Relaxed structures: amorphous SiO2/HfO2 with an oxide layer of 75% Mo and 25% Ga

Each slab has the added oxide between SiO2 below and HfO2 above. Learned potentials melted, quenched and relaxed it. DFT then relaxed only its middle, for up to 12 steps.

A slab (Ga2Hf24Mo6O117Si24), relaxed in r2SCAN:
173
Lattice="10.5 0 0 0 10.5 0 0 0 30" pbc="T T F"
O 6.88 1.986 5.129
O 9.453 3.037 5.118
O 0.9 5.006 5.222
O 8.8 5.603 5.343
O 7.811 8.13 5.364
O 8.746 0.333 5.502
O 3.539 5.602 5.52
O 6.226 5.941 5.622
Si 8.409 1.913 5.705
Si 9.922 4.499 5.738
O 1.839 7.519 5.732
O 4.389 0.881 5.781
O 4.967 3.49 5.827
Si 2.026 5.938 5.986
Si 7.684 6.596 5.965
O 2.057 10.131 6.033
Si 5.539 1.998 6.051
Si 4.941 5.082 6.138
O 10.185 8.838 6.051
Si 8.664 9.329 6.112
Si 1.22 8.806 6.475
Si 3.386 0.126 6.822
O 8.416 2.32 7.276
O 10.035 4.465 7.367
O 3.985 9.291 7.508
O 5.978 1.661 7.597
O 1.813 5.718 7.587
O 7.998 6.759 7.579
O 8.048 9.364 7.632
O 4.933 5.23 7.742
O 3.024 1.074 8.066
O 1.264 8.725 8.097
O 1.68 3.224 8.164
Si 0.859 4.606 8.281
O 5.887 7.891 8.291
Si 7.259 2.281 8.391
Si 7.469 8.053 8.431
Si 4.512 8.521 8.809
Si 2.789 2.374 8.96
O 6.755 3.709 8.958
O 10.208 0.142 9.099
Si 5.267 4.356 9.053
O 4.152 3.194 9.212
O 3.596 7.31 9.372
Si 0.61 9.316 9.415
O 7.832 1.402 9.608
O 0.556 4.931 9.835
O 7.652 8.068 10.033
O 10.166 8.177 10.072
O 4.777 9.498 10.129
Si 9.212 0.833 10.203
O 5.217 5.363 10.307
O 2.202 1.944 10.389
O 1.701 9.653 10.544
Si 4.042 6.415 10.67
O 10.052 1.995 10.935
Si 8.862 8.546 10.97
O 2.77 5.545 11.113
O 8.823 10.144 11.243
Si 1.251 5.06 11.307
Si 1.066 2.115 11.522
Si 4.679 9.082 11.711
O 4.648 7.459 11.753
O 1.2 3.628 12.085
O 0.464 6.139 12.186
Si 1.799 9.849 12.153
O 8.97 7.794 12.383
O 1.304 0.857 12.538
O 3.362 9.657 12.46
O 5.905 9.682 12.635
O 0.913 8.713 12.921
Si 10.436 7.413 12.996
O 3.123 6.346 13.737
O 7.343 1.289 14.163
O 8.51 3.974 14.449
Mo 6.06 10.46 14.352
O 10.183 6.937 14.529
O 4.533 0.585 14.597
O 5.83 3.565 14.952
Ga 8.836 5.705 15.12
Mo 7.32 2.919 15.32
Mo 2.831 5.924 15.34
O 1.852 4.438 15.391
O 7.181 6.29 15.401
O 6.305 9.067 15.43
O 1.755 7.175 16.123
O 0.57 9.68 16.103
O 4.359 5.773 16.245
O 8.829 8.22 16.302
O 6.418 1.16 16.436
O 0.019 2.423 16.373
Mo 0.064 8.055 16.491
Ga 7.011 7.652 16.572
O 9.755 5.502 16.759
O 7.709 3.488 16.985
O 8.901 0.366 17.203
Hf 0.799 4.018 17.171
Hf 0.603 0.901 17.48
O 4.067 8.073 17.482
Mo 7.26 0.247 17.763
O 2.291 10.201 18.022
O 7.001 8.972 18.067
O 1.789 2.474 18.206
O 2.469 4.965 18.185
O 6.93 6.576 18.181
O 0.14 7.971 18.235
Hf 8.269 5.021 18.322
Hf 4.27 5.963 18.329
O 5.426 4.437 18.63
Mo 3.578 9.244 18.731
O 4.938 10.484 18.654
O 10.155 4.131 18.907
O 10.386 0.729 19.233
O 7.268 0.925 19.369
O 2.352 7.767 19.514
O 4.94 7.494 19.715
Hf 2.503 3.504 19.816
O 7.737 4.026 19.935
O 8.948 6.408 19.88
Hf 7.106 7.638 20.091
O 4.051 2.427 20.228
Hf 0.11 7.61 20.355
O 8.813 8.847 20.401
O 3.771 5.277 20.456
Hf 5.272 0.589 20.635
Hf 5.711 4.076 20.561
O 3.683 9.574 20.654
Hf 9.614 3.702 20.831
Hf 9.583 0.159 20.854
O 1.093 2.851 21.044
Hf 3.432 7.235 21.067
O 6.379 9.409 21.131
O 8.95 2.023 21.221
O 6.458 5.961 21.178
O 1.278 6.145 21.187
O 0.736 9.368 21.183
O 6.268 2.268 21.268
O 5.033 0.621 22.797
O 10.282 0.619 22.793
O 5.032 4.119 22.797
O 10.281 4.114 22.789
O 5.032 7.619 22.796
O 10.28 7.617 22.789
O 2.313 0.618 22.988
O 7.563 0.623 22.991
O 2.312 4.12 22.984
O 7.561 4.121 22.991
O 2.311 7.618 22.989
O 7.561 7.622 22.996
Hf 1.197 2.368 23.27
Hf 6.447 2.372 23.28
Hf 1.199 5.867 23.271
Hf 6.449 5.871 23.281
Hf 1.199 9.368 23.272
Hf 6.45 9.373 23.279
Hf 3.785 0.618 24.38
Hf 9.036 0.621 24.38
Hf 3.783 4.118 24.38
Hf 9.037 4.119 24.378
Hf 3.786 7.618 24.381
Hf 9.039 7.619 24.38
O 10.335 2.369 24.749
O 10.335 5.867 24.746
O 10.335 9.364 24.748
O 2.64 2.371 24.796
O 5.083 2.369 24.756
O 7.892 2.372 24.805
O 2.64 5.868 24.801
O 5.083 5.87 24.755
O 7.894 5.87 24.807
O 2.641 9.369 24.802
O 5.083 9.368 24.752
O 7.893 9.375 24.806

A slab (Ga2Hf24Mo6O117Si24), relaxed in r2SCAN:
173
Lattice="10.5 0 0 0 10.5 0 0 0 31" pbc="T T F"
O 8.882 0.385 5.343
O 0.942 1.291 5.436
O 3.593 0.827 5.57
O 0.524 9.231 5.565
O 6.196 0.616 5.655
O 0.556 6.672 5.797
Si 10.387 0.167 5.923
O 7.774 2.646 6.136
O 2.601 3.229 6.078
Si 7.65 1.052 6.189
Si 2.325 1.642 6.179
O 9.667 4.363 6.294
O 2.803 8.039 6.302
Si 1.197 8.036 6.418
O 5.389 7.23 6.485
Si 4.857 0.524 6.553
O 7.023 5.058 6.559
Si 8.195 3.984 6.915
O 4.294 5.002 6.89
Si 0.125 5.529 6.864
Si 5.708 5.776 7.147
Si 4.173 8.086 7.162
Si 2.924 4.26 7.293
O 4.696 9.592 7.255
O 10.269 0.291 7.533
O 1.544 5.079 7.524
O 7.701 0.554 7.741
O 2.305 1.253 7.782
O 4.858 1.587 7.811
O 9.619 6.216 7.957
O 0.794 8.129 8.015
O 8.791 8.791 8.437
Si 8.999 10.402 8.443
O 8.339 3.732 8.512
Si 3.509 1.893 8.689
O 3.242 3.494 8.698
O 5.988 5.991 8.734
O 3.883 7.493 8.656
Si 9.894 7.629 8.694
Si 4.882 6.75 9.686
O 9.279 0.363 9.976
Si 8.612 3.794 10.069
O 3.802 1.41 10.172
O 10.186 3.471 10.249
O 10.083 7.449 10.298
O 1.354 0.047 10.538
O 5.777 7.734 10.587
O 3.981 5.853 10.712
O 7.612 2.786 10.911
O 8.059 5.093 10.879
Si 10.4 0.227 11.155
Ga 2.977 0.259 11.239
O 2.053 3.127 11.345
Si 0.451 3.071 11.617
O 5.036 3.29 11.604
O 3.735 9.208 11.589
Si 9.605 7.909 11.774
O 8.017 7.971 11.868
Mo 6.704 4.077 11.977
O 1.682 6.028 12.042
Si 6.527 7.483 11.984
O 10.435 1.591 12.072
O 10.088 9.429 12.105
Si 3.484 3.051 12.154
Si 3.278 5.866 12.185
O 6.301 5.912 12.429
O 10.484 4.146 12.741
O 3.313 1.568 12.885
O 3.453 4.458 13.002
O 10.018 6.868 12.957
Si 4.195 8.644 13.008
Si 0.537 5.622 13.113
O 3.783 7.08 13.108
O 5.874 8.576 13.056
O 7.218 3.575 13.479
O 3.533 9.587 14.126
O 0.99 5.449 14.662
Hf 2.819 0.773 14.805
O 5.86 0.561 14.871
O 1.346 2.308 15.011
O 4.374 2.745 15.275
O 5.15 8.038 15.325
O 8.668 8.945 15.311
O 1.198 10.143 15.311
O 5.701 5.283 15.484
Hf 6.649 9.32 15.485
O 3.158 6.36 15.801
Si 1.554 6.123 16.009
O 0.669 7.522 16.031
Mo 10.347 9.169 16.029
O 9.576 0.879 16.07
Mo 5.44 1.799 16.233
Mo 4.93 6.521 16.305
Mo 0.192 2.185 16.363
O 6.943 2.746 16.459
O 3.571 0.77 16.643
O 9.607 3.575 16.785
O 6.497 7.329 17.203
O 6.466 10.283 17.162
O 1.535 5.274 17.363
O 3.524 8.429 17.496
O 10.189 9.373 17.681
O 1.155 1.737 17.759
O 5.052 2.132 18.093
Hf 8.079 3.391 18.089
O 4.622 5.811 18.164
Hf 3.2 1.495 18.651
Ga 2.859 5.323 18.717
O 7.53 5.118 18.929
O 7.703 1.605 18.985
O 2.615 3.465 19.079
Hf 6.399 6.859 19.103
Mo 3.353 8.731 19.166
O 7.47 8.68 19.233
O 2.043 10.178 19.158
Hf 6.487 10.461 19.153
O 2.185 7.108 19.28
O 4.488 10.421 19.306
O 9.445 3.412 19.605
O 4.888 8.001 19.816
O 9.749 6.894 20.176
O 9.73 10.404 20.29
O 2.879 1.598 20.834
Hf 8.821 1.717 20.787
Hf 8.783 5.108 20.75
Hf 8.869 8.627 20.779
Hf 1.656 3.416 20.919
O 2.863 5.235 20.902
O 7.229 0.062 21.104
O 7.276 6.761 21.055
Hf 1.228 6.858 21.076
O 2.749 8.736 21.118
Hf 1.22 10.424 21.061
O 0.343 1.868 21.302
O 7.54 3.409 21.27
O 0.315 4.951 21.299
O 0.325 8.633 21.598
O 4.822 3.406 22.275
O 4.797 6.914 22.354
O 4.789 10.398 22.353
O 8.239 8.648 22.727
Hf 3.865 1.647 22.837
O 8.316 1.569 22.787
O 2.377 3.401 22.835
Hf 3.864 5.163 22.83
O 8.326 5.254 22.765
O 2.283 0.007 22.876
O 2.303 6.857 22.876
Hf 3.857 8.655 22.87
Hf 6.761 3.41 23.139
Hf 6.76 6.913 23.139
Hf 6.761 10.411 23.142
O 5.87 1.661 23.764
O 10.346 3.401 23.795
O 5.872 5.161 23.757
O 10.345 6.906 23.798
O 5.87 8.661 23.766
O 10.344 10.405 23.807
Hf 9.282 1.659 24.512
Hf 9.284 5.159 24.499
Hf 9.283 8.659 24.507
O 2.923 1.657 24.685
Hf 1.596 3.406 24.732
O 2.925 5.161 24.683
Hf 1.597 6.907 24.734
O 2.927 8.659 24.695
Hf 1.597 10.405 24.737
O 8.068 3.408 24.858
O 8.066 6.903 24.854
O 8.066 10.405 24.865
O 0.557 1.659 25.581
O 0.557 5.154 25.572
O 0.556 8.653 25.579

A slab (Ga2Hf24Mo6O117Si24), relaxed in r2SCAN:
173
Lattice="10.5 0 0 0 10.5 0 0 0 30" pbc="T T F"
O 8.595 2.858 5.061
O 0.786 3.398 5.238
O 10.207 0.818 5.326
O 5.875 2.416 5.383
O 2.65 5.409 5.4
O 3.262 2.797 5.536
O 3.583 8.041 5.61
O 1.741 9.798 5.602
Si 10.053 2.413 5.664
O 4.184 0.282 5.822
Si 2.167 3.931 5.941
Si 7.246 3.088 5.963
O 9.866 8.601 6.02
Si 4.482 1.883 6.067
Si 0.245 10.005 6.136
O 7.181 4.684 6.245
O 5.073 6.066 6.174
Si 3.532 6.531 6.214
O 7.477 7.368 6.211
Si 3.209 9.513 6.197
Si 6.567 6.095 6.748
Si 8.673 8.107 7.044
O 10.048 2.59 7.274
O 7.49 2.323 7.372
O 2.063 4.099 7.575
O 4.572 2.184 7.656
O 2.935 6.519 7.734
O 0.291 10.341 7.726
O 3.147 9.309 7.8
O 8.343 9.506 7.839
Si 8.811 2.454 8.294
O 8.938 7.068 8.313
O 6.499 6.269 8.369
Si 2.335 5.307 8.646
Si 9.527 10.202 8.736
Si 4.876 1.649 9.128
O 4.925 0.029 9.193
O 9.015 1.151 9.215
O 8.79 3.751 9.215
Si 3.7 9.474 9.289
O 0.964 5.703 9.426
Si 7.684 6.788 9.367
O 6.293 2.155 9.72
O 3.4 4.97 9.837
O 4.293 8.159 10.038
O 9.942 9.407 10.049
O 7.404 8.211 10.114
O 3.724 2.138 10.153
O 2.491 10.02 10.223
O 7.817 5.671 10.54
Si 8.561 4.225 10.735
Si 0.549 5.779 11.007
Si 6.762 1.803 11.241
O 7.266 0.245 11.289
O 10.442 7.234 11.326
O 9.992 4.609 11.388
Si 7.271 9.131 11.448
Si 3.36 5.149 11.466
Si 10.181 8.795 11.511
O 7.816 3.021 11.563
Si 4.497 7.945 11.654
Si 3.881 2.181 11.777
O 1.874 5.607 11.896
O 4.379 6.346 11.926
Si 2.393 10.048 11.85
O 5.424 1.823 12.161
O 3.623 3.725 12.195
O 5.938 8.542 12.152
O 0.853 9.656 12.229
O 8.707 8.924 12.315
O 2.864 1.031 12.365
O 3.369 8.86 12.392
O 10.23 7.776 14.353
Ga 8.991 9.109 14.428
O 9.504 0.3 14.58
O 5.439 3.532 14.595
O 7.237 8.541 14.766
O 2.423 7.065 14.909
O 10.037 3.205 15.43
O 5.267 6.284 15.419
Ga 0.435 0.667 15.605
O 1.346 9.508 15.596
Mo 1.073 7.717 15.658
O 1.851 1.81 15.791
O 7.996 6.027 15.799
Mo 5.007 4.453 15.932
Mo 6.804 7.202 15.905
O 0.142 5.883 16.132
O 3.327 4.176 16.385
O 9.125 8.66 16.647
Mo 10.206 4.276 16.737
O 4.471 1.891 16.767
Mo 2.885 2.221 17.254
O 6.112 4.185 17.291
O 10.209 0.648 17.41
O 1.369 7.646 17.527
O 7.449 0.249 17.598
O 6.554 7.665 17.593
O 1.14 3.692 17.718
O 8.757 4.105 17.768
Mo 8.974 9.92 17.83
O 2.413 0.683 18.096
O 3.144 2.993 19.055
Hf 7.179 4.019 19.119
O 8.211 2.111 19.342
O 10.448 9.366 19.318
O 7.982 5.987 19.366
O 8.04 9.2 19.401
O 5.733 2.381 19.526
O 0.124 5.702 19.465
Hf 1.246 7.443 19.459
O 5.548 5.696 19.56
O 5.511 9.4 19.572
Hf 6.771 0.648 19.748
Hf 6.608 7.459 19.733
Hf 1.399 0.358 19.812
O 0.543 2.228 19.833
Hf 1.485 4.127 19.852
O 2.638 6.055 19.856
O 2.459 8.937 20.158
O 3.005 0.77 20.924
Hf 4.231 2.449 20.915
Hf 9.368 2.285 21.004
O 8.19 4.02 20.968
Hf 4.225 5.618 21.045
Hf 9.23 5.8 20.983
Hf 4.178 9.494 21.031
Hf 9.245 9.226 21.109
O 8.142 0.503 21.248
O 2.9 3.982 21.311
O 7.979 7.566 21.317
O 0.127 7.573 21.371
O 5.105 7.555 21.389
O 0.167 0.37 21.515
O 5.451 0.638 21.473
O 0.149 4.113 21.499
O 5.418 4.035 21.565
O 4.235 2.3 23.158
O 9.486 2.306 23.152
O 4.232 5.804 23.155
O 9.48 5.806 23.153
O 4.234 9.304 23.158
O 9.483 9.297 23.155
O 6.763 2.3 23.344
O 6.759 5.8 23.346
O 6.761 9.301 23.346
O 1.511 2.299 23.354
O 1.509 5.8 23.358
O 1.511 9.294 23.356
Hf 0.398 0.547 23.639
Hf 5.645 0.551 23.64
Hf 0.397 4.049 23.639
Hf 5.645 4.049 23.636
Hf 0.395 7.547 23.645
Hf 5.645 7.55 23.635
Hf 2.982 2.297 24.743
Hf 8.232 2.3 24.735
Hf 2.983 5.798 24.744
Hf 8.229 5.799 24.736
Hf 2.983 9.296 24.745
Hf 8.23 9.299 24.737
O 4.276 0.552 25.115
O 9.524 0.553 25.105
O 4.276 4.049 25.109
O 9.524 4.052 25.108
O 9.524 7.549 25.117
O 4.279 7.55 25.112
O 1.834 0.546 25.168
O 7.084 0.55 25.163
O 1.834 4.048 25.17
O 7.082 4.05 25.162
O 1.836 7.547 25.176
O 7.083 7.55 25.161

A slab (Ga2Hf24Mo6O117Si24), relaxed in r2SCAN:
173
Lattice="10.5 0 0 0 10.5 0 0 0 30" pbc="T T F"
O 2.804 2.815 5.223
O 8.186 3.61 5.205
O 4.209 0.537 5.434
O 5.684 2.677 5.371
O 0.268 4.088 5.544
O 9.304 6.249 5.461
O 7.726 0.898 5.588
O 0.856 7.983 5.646
Si 4.201 2.12 5.796
Si 7.235 2.443 5.879
Si 9.264 4.665 5.878
O 8.827 8.846 5.887
O 6.186 9.282 5.867
O 3.549 8.567 5.954
Si 1.425 3.113 6.115
Si 9.853 7.605 6.197
Si 4.667 9.713 6.255
Si 7.643 9.903 6.28
O 0.707 1.694 6.509
Si 2.077 8.446 6.629
O 1.689 9.894 7.234
O 4.124 2.274 7.402
O 8.797 4.752 7.432
O 7.365 2.613 7.501
O 1.978 3.761 7.5
Si 0.971 0.713 7.791
O 10.065 7.369 7.823
O 4.688 10.034 7.843
O 2.145 7.383 7.862
O 7.71 10.076 7.891
Si 2.926 2.761 8.369
Si 7.881 3.848 8.419
O 10.11 0.345 8.554
O 1.993 1.491 8.799
Si 0.854 7.152 8.827
O 6.623 4.578 9.091
Si 8.639 10.451 9.153
Si 4.923 9.966 9.431
O 8.889 3.303 9.547
O 3.482 3.7 9.526
O 0.825 5.733 9.581
O 4.506 0.957 9.996
O 7.88 0.978 10.133
O 0.907 8.231 10.055
O 3.656 9.02 10.053
O 6.224 9.428 10.146
O 9.079 9.297 10.235
O 6.276 6.791 10.398
Si 6.478 5.241 10.583
Si 10.471 9.154 11.026
Si 8.972 3.638 11.13
Si 3.656 4.114 11.07
Si 0.886 5.283 11.154
O 1.125 10.354 11.216
O 5.133 4.679 11.309
O 0.035 3.939 11.374
O 7.834 4.773 11.388
Si 4.553 1.478 11.535
O 2.445 5.069 11.548
Ga 6.694 8.146 11.476
Mo 2.755 9.529 11.54
Si 7.589 1.241 11.715
O 3.575 2.695 11.85
O 6.069 1.783 11.907
O 8.632 2.396 12.1
O 0.136 6.349 12.069
O 3.829 0.225 12.382
O 8.102 7.364 12.387
O 2.549 8.215 12.531
O 10.243 8.746 12.553
O 7.762 0.021 12.75
Si 9.591 7.28 12.886
O 5.813 8.83 12.932
Si 6.699 9.837 13.807
O 9.787 6.788 14.432
O 5.769 0.515 14.484
O 0.786 2.918 14.538
O 3.563 2.088 14.555
O 4.267 6.73 14.691
O 7.548 9.203 15.04
Si 4.454 0.936 15.3
O 0.772 9.581 15.321
O 3.492 10.096 15.377
Mo 2.087 2.684 15.579
O 7.798 3.219 15.669
Mo 9.392 6.54 16.222
O 2.415 4.185 16.321
O 7.706 6.518 16.325
Mo 4.241 6.836 16.354
Mo 2.015 9.668 16.421
O 2.607 7.888 16.576
O 1.82 1.198 16.699
Ga 6.999 9.399 16.702
O 4.644 1.436 16.794
O 5.391 8.185 16.849
O 9.612 1.528 16.905
O 10.107 5.038 16.873
O 4.935 5.274 16.851
O 10.028 8.033 16.971
O 7.006 0.798 17.104
Mo 8.02 2.314 17.059
O 1.483 9.749 18.262
O 6.585 3.099 18.371
O 7.093 9.174 18.476
Hf 5.168 1.41 18.719
O 9.06 3.048 18.679
O 3.936 6.632 18.701
O 1.114 3.079 18.75
O 4.011 3.082 18.817
O 1.198 6.486 18.754
O 9.182 6.498 18.846
O 4.304 9.99 18.791
Hf 0.013 1.33 18.89
Hf 5.236 4.814 18.944
O 6.441 6.465 18.85
O 9.514 10.03 18.908
Hf 0.043 4.82 19.022
Hf 0.006 8.181 19.03
Hf 5.373 8.174 19.148
O 6.789 1.13 20.047
O 1.546 1.115 20.223
Hf 2.583 3.01 20.238
Hf 7.982 9.925 20.235
Hf 2.79 9.995 20.21
Hf 7.814 2.973 20.292
Hf 2.596 6.527 20.252
Hf 7.832 6.459 20.304
O 1.521 8.365 20.422
O 6.686 4.631 20.465
O 1.497 4.769 20.532
O 4.037 1.28 20.645
O 4.02 4.85 20.648
O 9.315 1.365 20.66
O 9.254 4.685 20.685
O 4.024 8.245 20.731
O 9.276 8.216 20.712
O 6.724 8.276 20.684
O 2.885 3.002 22.36
O 8.136 3.01 22.363
O 2.89 6.507 22.359
O 8.138 6.506 22.365
O 2.888 10.013 22.363
O 8.14 10.006 22.364
O 0.164 3.007 22.559
O 5.414 3.005 22.557
O 0.166 6.505 22.553
O 5.416 6.508 22.561
O 0.166 10.006 22.561
O 5.418 10.007 22.554
Hf 4.299 1.255 22.847
Hf 9.552 1.256 22.847
Hf 4.303 4.756 22.843
Hf 9.55 4.756 22.848
Hf 4.304 8.258 22.845
Hf 9.552 8.255 22.848
Hf 1.637 3.005 23.947
Hf 6.885 3.005 23.947
Hf 1.638 6.504 23.942
Hf 1.638 10.006 23.949
Hf 6.887 10.006 23.947
Hf 6.888 6.505 23.95
O 2.931 1.258 24.323
O 8.179 1.258 24.318
O 2.932 4.755 24.313
O 8.181 4.758 24.323
O 2.932 8.258 24.315
O 8.182 8.256 24.321
O 0.489 1.257 24.375
O 5.738 1.255 24.373
O 0.491 4.759 24.373
O 5.74 4.756 24.372
O 0.491 8.253 24.373
O 5.741 8.26 24.375

A slab (Ga2Hf24Mo6O117Si24), relaxed in r2SCAN:
173
Lattice="10.5 0 0 0 10.5 0 0 0 30" pbc="T T F"
O 7.322 1.73 5.148
O 6.641 9.567 5.228
O 9.236 10.458 5.257
O 7.495 7.1 5.414
O 0.609 8.67 5.373
O 7.77 4.581 5.466
O 1.306 0.767 5.617
Si 7.697 0.242 5.7
O 10.034 6.24 5.679
O 4.83 7.526 5.816
O 2.22 6.694 5.873
Si 0.179 10.134 5.911
Si 6.352 8.117 5.96
O 3.028 2.708 6.087
Si 7.357 3.101 6.055
Si 8.454 5.959 6.056
O 4.219 4.967 6.176
Si 0.727 7.261 6.174
Si 3.73 6.478 6.44
O 5.844 3.1 6.672
Si 1.938 1.7 6.789
Si 4.263 3.494 6.843
O 8.655 2.882 6.983
O 7.672 0.173 7.334
O 6.643 8.289 7.543
O 0.143 10.117 7.542
O 0.671 2.4 7.59
O 8.443 6.073 7.689
O 0.541 7.594 7.774
O 2.887 0.908 7.875
O 3.634 6.554 8.038
Si 9.725 2.888 8.171
Si 7.491 9.409 8.343
O 3.903 3.24 8.435
O 5.992 5.1 8.359
Si 0.024 8.908 8.622
O 8.888 8.719 8.706
O 10.012 4.357 8.805
Si 7.227 6.087 8.869
Si 4.777 6.022 9.085
O 9.412 1.853 9.37
Si 3.183 0.935 9.52
O 5.977 7.012 9.638
O 6.858 9.915 9.726
O 4.788 0.866 9.838
Si 3.805 3.53 10.018
O 3.83 5.17 10.104
O 8.143 5.731 10.145
O 0.414 8.753 10.13
Si 9.572 4.971 10.248
O 2.669 2.349 10.267
O 2.513 10.178 10.308
Si 6.22 0.632 10.579
O 7.189 1.947 10.56
Si 8.779 2.157 10.836
O 0.192 6.052 10.773
O 4.927 3.206 11.162
O 9.263 3.689 11.22
Si 0.311 7.604 11.282
Si 2.382 9.576 11.841
O 9.276 1.135 11.971
O 1.666 8.088 12.03
O 9.462 7.9 12.114
O 6.197 0.242 12.153
O 3.758 9.508 12.619
Si 4.54 3.33 12.725
O 3.186 4.318 12.702
O 1.611 0.219 12.776
Ga 0.076 1.103 13.181
O 4.102 1.967 13.404
O 5.739 4.107 13.496
Si 8.649 7.838 13.492
O 0.65 2.818 13.556
O 7.619 9.053 13.58
Si 6.642 10.347 13.646
O 7.892 6.419 13.689
Mo 1.739 4.204 13.837
O 0.849 5.63 13.757
Hf 3.552 0.248 14.249
O 7.406 1.037 14.521
Mo 6.502 5.469 14.544
O 9.815 7.956 14.662
O 5.391 10.135 14.663
O 10.172 0.241 14.832
O 5.308 6.565 14.985
O 2.025 9.25 15.064
O 2.459 4.012 15.429
Mo 0.351 9.227 15.491
O 2.974 1.251 15.873
O 7.09 4.791 15.971
O 2.561 6.914 16.255
Mo 7.149 0.721 16.397
O 7.436 9.575 16.627
Hf 2.283 2.638 17.033
O 0.568 1.84 17.158
O 0.159 8.919 17.193
O 5.664 1.224 17.288
O 8.429 1.533 17.273
O 1.562 4.744 17.712
O 4.348 5.281 17.742
Mo 2.757 6.12 17.718
O 3.401 2.558 18.707
Hf 9.991 1.56 18.798
O 8.965 3.532 18.946
O 3.602 7.464 18.989
O 9.022 10.151 19.013
O 1.278 6.771 19.059
O 9.22 6.781 19.123
O 3.893 10.036 19.235
Hf 5.097 1.462 19.333
O 6.047 3.335 19.3
O 6.063 6.962 19.323
O 6.263 9.983 19.301
O 0.983 10.421 19.3
Hf 10.342 8.633 19.388
O 0.844 3.12 19.493
Ga 5.271 5.05 19.473
Hf 10.345 4.976 19.47
Mo 5.055 8.579 19.782
O 3.617 5.026 20.369
Hf 2.461 3.135 20.632
Hf 7.728 3.314 20.582
O 8.895 1.59 20.657
Hf 2.51 6.773 20.73
Hf 7.838 6.779 20.656
Hf 7.845 10.315 20.667
Hf 2.4 10.4 20.705
O 3.756 1.522 20.897
O 8.975 8.544 20.94
O 6.428 1.464 21.023
O 8.953 5.033 20.966
O 1.263 8.504 21.049
O 1.195 5.135 21.114
O 6.438 5.12 21.07
O 3.945 8.446 21.211
O 6.444 8.522 21.177
O 1.296 1.502 21.278
O 2.36 3.28 22.808
O 7.609 3.285 22.801
O 2.362 6.786 22.807
O 7.61 6.782 22.799
O 2.362 10.282 22.811
O 7.611 10.283 22.801
O 5.079 3.283 22.993
O 10.334 3.285 23.001
O 5.084 6.784 23.001
O 10.332 6.787 22.996
O 5.083 10.286 22.994
O 10.336 10.283 23.001
Hf 0.951 1.534 23.293
Hf 6.199 1.535 23.28
Hf 0.947 5.037 23.286
Hf 6.197 5.033 23.283
Hf 0.952 8.534 23.292
Hf 6.2 8.535 23.281
Hf 3.613 3.282 24.391
Hf 8.86 3.283 24.387
Hf 3.613 6.783 24.392
Hf 8.86 6.783 24.386
Hf 3.618 10.283 24.392
Hf 8.863 10.282 24.387
O 2.319 1.535 24.769
O 4.763 1.534 24.81
O 7.567 1.536 24.754
O 10.008 1.533 24.814
O 2.315 5.038 24.759
O 4.758 5.03 24.811
O 7.563 5.034 24.758
O 10.006 5.036 24.81
O 2.321 8.533 24.767
O 4.764 8.537 24.81
O 7.568 8.535 24.755
O 10.009 8.531 24.814
